Relaxed structures from a DFT study of gaseous TeCl(OMe); name: chloro(methoxo)tellurium

They can include metastable forms and fragments. An ion may have rearranged or come apart. Learned potentials proposed many of the starting structures.

The neutral form of TeCl(OMe) (1 C, 1 Cl, 3 H, 1 O and 1 Te atoms, singlet), relaxed in ωB97X-D3(BJ):
7
pbc="F F F"
Te -0.969 -1.112 -1.417
Cl 0.582 -2.686 -0.693
C 0.133 0.795 0.424
O -1.003 -0.033 0.179
H 1.019 0.186 0.627
H 0.336 1.455 -0.426
H -0.1 1.396 1.305

The cation of TeCl(OMe) (1 C, 1 Cl, 3 H, 1 O and 1 Te atoms, charge +1, doublet), relaxed in ωB97X-D3(BJ):
7
pbc="F F F"
Te -0.864 -1.727 -0.953
Cl 1.342 -2.049 -0.727
C -0.023 0.797 0.368
O -1.074 -0.035 -0.203
H 0.444 0.279 1.206
H 0.711 1.041 -0.4
H -0.536 1.694 0.708

The anion of TeCl(OMe) (1 C, 1 Cl, 3 H, 1 O and 1 Te atoms, charge -1, doublet), relaxed in ωB97X-D3(BJ):
7
pbc="F F F"
Te -0.109 -1.642 -0.661
Cl 1.019 -3.839 -1.693
C -0.155 1.125 0.476
O -0.967 0.021 0.213
H 0.184 1.135 1.525
H 0.744 1.144 -0.16
H -0.715 2.057 0.301
